Relaxed structures from a DFT study of these cases:
- the etch step (*Ge)2(*GeH)SiH + F2(g) → (*Ge)2SiHF + *GeHF (F2 breaking the Si-Ge dimer bond; Ge in place of three of the site's Si neighbours) on Si(100)-(2×1), with one H on each dimer atom
- the etch step F2(g) → F (on a further Si and a further Si) + F (on the site's own Si), with the surface's Si-Si parted (the first reaction of F2 near the Si-Ge dimer bond of (*Ge)2(*GeH)SiH; Ge in place of three of the site's Si neighbours) on Si(100)-(2×1), with one H on each dimer atom

They can include metastable forms and reference structures, such as a clean host or a free molecule. Learned potentials proposed many of the starting structures, and made any amorphous part.

A slab (Ge3H24Si53), relaxed in r2SCAN+rVV10 with the first 32 atoms held:
80
Lattice="10.8715 0 0 0 10.8715 0 0 0 22.5" pbc="T T F"
H 0.806 0.806 6.005
H 6.239 0.804 6
H 1.912 1.912 6.005
H 7.35 1.914 6
H 3.524 3.524 6.005
H 8.957 3.522 6
H 4.63 4.63 6.005
H 10.068 4.632 6
H 0.804 6.239 6
H 6.242 6.242 6.005
H 7.348 7.348 6.005
H 1.914 7.35 6
H 3.522 8.957 6
H 8.959 8.959 6.005
H 4.632 10.068 6
H 10.066 10.066 6.005
Si 0 0 6.928
Si 5.436 0 6.928
Si 2.718 2.718 6.928
Si 8.154 2.718 6.928
Si 0 5.436 6.928
Si 5.436 5.436 6.928
Si 2.718 8.154 6.928
Si 8.154 8.154 6.928
Si 4.077 1.359 8.287
Si 9.513 1.359 8.287
Si 1.359 4.077 8.287
Si 6.795 4.077 8.287
Si 4.077 6.795 8.287
Si 9.513 6.795 8.287
Si 1.359 9.513 8.287
Si 6.795 9.513 8.287
Si 8.129 0.025 9.644
Si 5.46 2.694 9.645
Si 10.849 2.742 9.643
Si 8.175 5.414 9.642
Si 2.698 5.456 9.646
Si 0.021 8.132 9.64
Si 5.412 8.176 9.643
Si 2.74 10.85 9.642
Si 1.36 1.361 10.919
Si 4.081 4.072 10.924
Si 6.793 6.793 10.919
Si 9.511 9.514 10.916
Si 6.794 1.359 11.09
Si 9.51 4.077 11.08
Si 1.357 6.796 11.077
Si 4.076 9.514 11.08
Si 10.868 0.003 12.231
Si 2.729 2.705 12.237
Si 5.449 5.424 12.236
Si 8.151 8.157 12.231
Si 8.16 2.718 12.489
Si 10.856 5.453 12.472
Si 2.701 8.169 12.471
Si 5.435 10.865 12.489
Si 9.587 1.276 13.728
Si 3.99 1.411 13.728
Si 6.742 4.163 13.728
Si 9.437 6.881 13.721
Si 6.878 9.438 13.728
Si 1.272 9.588 13.721
Ge 1.418 4.005 13.759
Ge 4.149 6.735 13.758
Si 10.363 8.662 14.944
Si 8.661 10.364 14.945
Si 2.208 0.485 14.952
Si 0.492 2.169 14.976
Ge 4.949 3.204 14.992
Si 3.224 4.929 15.011
Si 7.668 5.946 14.952
Si 5.984 7.662 14.976
H 2.596 0.093 16.34
H 8.06 5.557 16.34
H 10.744 8.281 16.336
H 8.281 10.745 16.338
H 0.113 2.539 16.372
H 5.359 2.795 16.414
H 2.849 5.304 16.405
H 5.613 8.041 16.371

A slab (Ge3H24Si53), relaxed in r2SCAN+rVV10 with the first 32 atoms held:
80
Lattice="10.8715 0 0 0 10.8715 0 0 0 25" pbc="T T F"
H 0.806 0.806 6.005
H 6.239 0.804 6
H 1.912 1.912 6.005
H 7.35 1.914 6
H 3.524 3.524 6.005
H 8.957 3.522 6
H 4.63 4.63 6.005
H 10.068 4.632 6
H 0.804 6.239 6
H 6.242 6.242 6.005
H 7.348 7.348 6.005
H 1.914 7.35 6
H 3.522 8.957 6
H 8.959 8.959 6.005
H 4.632 10.068 6
H 10.066 10.066 6.005
Si 0 0 6.928
Si 5.436 0 6.928
Si 2.718 2.718 6.928
Si 8.154 2.718 6.928
Si 0 5.436 6.928
Si 5.436 5.436 6.928
Si 2.718 8.154 6.928
Si 8.154 8.154 6.928
Si 4.077 1.359 8.287
Si 9.513 1.359 8.287
Si 1.359 4.077 8.287
Si 6.795 4.077 8.287
Si 4.077 6.795 8.287
Si 9.513 6.795 8.287
Si 1.359 9.513 8.287
Si 6.795 9.513 8.287
Si 8.129 0.025 9.644
Si 5.46 2.693 9.645
Si 10.849 2.742 9.643
Si 8.175 5.414 9.642
Si 2.698 5.455 9.646
Si 0.021 8.132 9.64
Si 5.412 8.176 9.643
Si 2.74 10.851 9.642
Si 1.36 1.361 10.919
Si 4.081 4.072 10.925
Si 6.793 6.793 10.919
Si 9.511 9.514 10.915
Si 6.794 1.359 11.09
Si 9.51 4.077 11.08
Si 1.357 6.796 11.077
Si 4.076 9.514 11.08
Si 10.868 0.003 12.231
Si 2.729 2.705 12.237
Si 5.449 5.424 12.237
Si 8.151 8.157 12.231
Si 8.16 2.718 12.489
Si 10.856 5.453 12.471
Si 2.7 8.169 12.471
Si 5.435 10.865 12.489
Si 9.587 1.276 13.728
Si 3.99 1.411 13.728
Si 6.742 4.163 13.728
Si 9.437 6.881 13.72
Si 6.878 9.438 13.728
Si 1.272 9.588 13.72
Ge 1.418 4.005 13.76
Ge 4.149 6.735 13.759
Si 10.362 8.662 14.944
Si 8.661 10.364 14.945
Si 2.208 0.484 14.952
Si 0.492 2.169 14.976
Ge 4.95 3.204 14.993
Si 3.224 4.929 15.011
Si 7.669 5.946 14.952
Si 5.985 7.662 14.976
H 2.595 0.092 16.339
H 8.061 5.558 16.339
H 10.744 8.281 16.336
H 8.28 10.745 16.337
H 0.112 2.537 16.372
H 5.36 2.794 16.415
H 2.849 5.304 16.406
H 5.616 8.041 16.371

A slab (Ge3H24Si53), relaxed in r2SCAN+rVV10 with the first 32 atoms held:
80
Lattice="10.8715 0 0 0 10.8715 0 0 0 27.5" pbc="T T F"
H 0.806 0.806 6.005
H 6.239 0.804 6
H 1.912 1.912 6.005
H 7.35 1.914 6
H 3.524 3.524 6.005
H 8.957 3.522 6
H 4.63 4.63 6.005
H 10.068 4.632 6
H 0.804 6.239 6
H 6.242 6.242 6.005
H 7.348 7.348 6.005
H 1.914 7.35 6
H 3.522 8.957 6
H 8.959 8.959 6.005
H 4.632 10.068 6
H 10.066 10.066 6.005
Si 0 0 6.928
Si 5.436 0 6.928
Si 2.718 2.718 6.928
Si 8.154 2.718 6.928
Si 0 5.436 6.928
Si 5.436 5.436 6.928
Si 2.718 8.154 6.928
Si 8.154 8.154 6.928
Si 4.077 1.359 8.287
Si 9.513 1.359 8.287
Si 1.359 4.077 8.287
Si 6.795 4.077 8.287
Si 4.077 6.795 8.287
Si 9.513 6.795 8.287
Si 1.359 9.513 8.287
Si 6.795 9.513 8.287
Si 8.129 0.025 9.644
Si 5.46 2.693 9.645
Si 10.849 2.742 9.643
Si 8.175 5.414 9.642
Si 2.698 5.455 9.646
Si 0.021 8.132 9.64
Si 5.412 8.176 9.643
Si 2.74 10.851 9.642
Si 1.36 1.361 10.919
Si 4.081 4.072 10.924
Si 6.793 6.793 10.919
Si 9.511 9.514 10.915
Si 6.794 1.359 11.09
Si 9.51 4.077 11.08
Si 1.357 6.796 11.077
Si 4.076 9.514 11.08
Si 10.868 0.003 12.231
Si 2.729 2.705 12.237
Si 5.449 5.424 12.237
Si 8.151 8.157 12.231
Si 8.16 2.718 12.489
Si 10.856 5.453 12.471
Si 2.7 8.169 12.471
Si 5.435 10.865 12.489
Si 9.587 1.276 13.728
Si 3.99 1.411 13.728
Si 6.742 4.163 13.728
Si 9.437 6.881 13.72
Si 6.878 9.438 13.728
Si 1.272 9.588 13.72
Ge 1.418 4.005 13.76
Ge 4.149 6.735 13.759
Si 10.362 8.662 14.944
Si 8.661 10.364 14.945
Si 2.207 0.484 14.952
Si 0.492 2.169 14.976
Ge 4.95 3.204 14.993
Si 3.224 4.929 15.011
Si 7.669 5.946 14.952
Si 5.985 7.662 14.976
H 2.595 0.092 16.339
H 8.061 5.558 16.339
H 10.744 8.281 16.336
H 8.28 10.745 16.337
H 0.112 2.537 16.372
H 5.36 2.794 16.415
H 2.849 5.304 16.406
H 5.616 8.041 16.371

A slab (F2Ge3H24Si53), relaxed in r2SCAN+rVV10 with the first 32 atoms held:
82
Lattice="10.8715 0 0 0 10.8715 0 0 0 25" pbc="T T F"
H 0.806 0.806 6.005
H 6.239 0.804 6
H 1.912 1.912 6.005
H 7.35 1.914 6
H 3.524 3.524 6.005
H 8.957 3.522 6
H 4.63 4.63 6.005
H 10.068 4.632 6
H 0.804 6.239 6
H 6.242 6.242 6.005
H 7.348 7.348 6.005
H 1.914 7.35 6
H 3.522 8.957 6
H 8.959 8.959 6.005
H 4.632 10.068 6
H 10.066 10.066 6.005
Si 0 0 6.928
Si 5.436 0 6.928
Si 2.718 2.718 6.928
Si 8.154 2.718 6.928
Si 0 5.436 6.928
Si 5.436 5.436 6.928
Si 2.718 8.154 6.928
Si 8.154 8.154 6.928
Si 4.077 1.359 8.287
Si 9.513 1.359 8.287
Si 1.359 4.077 8.287
Si 6.795 4.077 8.287
Si 4.077 6.795 8.287
Si 9.513 6.795 8.287
Si 1.359 9.513 8.287
Si 6.795 9.513 8.287
Si 8.129 0.024 9.645
Si 5.464 2.689 9.646
Si 10.865 2.735 9.642
Si 8.158 5.419 9.643
Si 2.695 5.459 9.646
Si 0.019 8.135 9.64
Si 5.419 8.161 9.642
Si 2.735 10.867 9.643
Si 4.081 4.072 10.917
Si 9.511 9.514 10.919
Si 1.379 1.381 10.956
Si 9.507 4.07 11.042
Si 6.773 6.775 10.956
Si 4.084 9.519 11.043
Si 6.797 1.357 11.095
Si 1.355 6.799 11.075
Si -0.001 0.008 12.236
Si 8.145 8.155 12.236
Si 2.762 2.744 12.285
Si 5.409 5.392 12.285
Si 10.828 5.441 12.435
Si 2.712 8.198 12.435
Si 8.191 2.715 12.47
Si 5.438 10.835 12.47
Si 9.586 1.265 13.74
Si 3.991 1.361 13.721
Si 6.793 4.163 13.721
Si 9.441 6.875 13.709
Si 6.888 9.439 13.74
Si 1.279 9.585 13.709
Ge 1.377 4.019 13.758
Ge 4.134 6.776 13.758
Si 10.37 8.655 14.922
Si 2.197 0.475 14.961
Si 0.485 2.167 14.988
Ge 5.49 2.664 15.044
Si 7.679 5.956 14.961
Si 5.987 7.669 14.988
Si 8.675 10.351 14.962
Si 2.582 5.571 15.088
F 6.703 1.45 15.521
H 1.612 6.541 15.668
H 2.593 0.083 16.345
F 3.293 4.86 16.345
H 8.071 5.561 16.345
H 10.755 8.27 16.311
H 0.112 2.538 16.383
H 5.003 3.152 16.405
H 5.617 8.041 16.384
H 8.375 10.651 16.386

A slab (F2Ge3H24Si53), relaxed in r2SCAN+rVV10 with the first 32 atoms held:
82
Lattice="10.8715 0 0 0 10.8715 0 0 0 25" pbc="T T F"
H 0.806 0.806 6.005
H 6.239 0.804 6
H 1.912 1.912 6.005
H 7.35 1.914 6
H 3.524 3.524 6.005
H 8.957 3.522 6
H 4.63 4.63 6.005
H 10.068 4.632 6
H 0.804 6.239 6
H 6.242 6.242 6.005
H 7.348 7.348 6.005
H 1.914 7.35 6
H 3.522 8.957 6
H 8.959 8.959 6.005
H 4.632 10.068 6
H 10.066 10.066 6.005
Si 0 0 6.928
Si 5.436 0 6.928
Si 2.718 2.718 6.928
Si 8.154 2.718 6.928
Si 0 5.436 6.928
Si 5.436 5.436 6.928
Si 2.718 8.154 6.928
Si 8.154 8.154 6.928
Si 4.077 1.359 8.287
Si 9.513 1.359 8.287
Si 1.359 4.077 8.287
Si 6.795 4.077 8.287
Si 4.077 6.795 8.287
Si 9.513 6.795 8.287
Si 1.359 9.513 8.287
Si 6.795 9.513 8.287
Si 2.731 -0.001 9.643
Si 8.132 0.022 9.641
Si 5.462 2.692 9.647
Si 10.867 2.736 9.64
Si 8.154 5.423 9.643
Si 0.025 8.129 9.643
Si 5.417 8.158 9.64
Si 2.695 5.458 9.65
Si 4.081 4.073 10.926
Si 9.513 9.512 10.914
Si 1.381 1.391 10.961
Si 9.518 4.084 11.033
Si 6.762 6.772 10.961
Si 4.069 9.507 11.033
Si 6.799 1.354 11.085
Si 1.358 6.795 11.089
Si 0.003 0.006 12.229
Si 8.147 8.15 12.229
Si 2.765 2.748 12.303
Si 5.405 5.389 12.303
Si 8.205 2.72 12.442
Si 5.434 10.82 12.441
Si 10.836 5.432 12.454
Si 2.721 8.189 12.453
Si 4.002 1.334 13.704
Si 9.596 1.282 13.719
Si 6.82 4.152 13.704
Si 9.437 6.881 13.713
Si 6.872 9.429 13.719
Si 1.273 9.588 13.713
Ge 1.394 4.02 13.801
Ge 4.134 6.759 13.801
Si 10.347 8.678 14.931
Si 8.647 10.378 14.926
Si 2.206 0.471 14.964
Si 0.49 2.159 14.998
Ge 5.452 2.701 15
Si 7.683 5.948 14.965
Si 5.994 7.664 14.997
Si 2.423 5.73 15.096
H 1.368 6.786 15.083
F 4.369 3.784 15.888
H 6.206 1.946 16.108
H 2.602 0.07 16.345
H 8.083 5.552 16.346
H 10.704 8.32 16.334
H 8.263 10.761 16.317
H 0.099 2.507 16.394
H 5.647 8.056 16.393
F 2.657 5.497 16.657
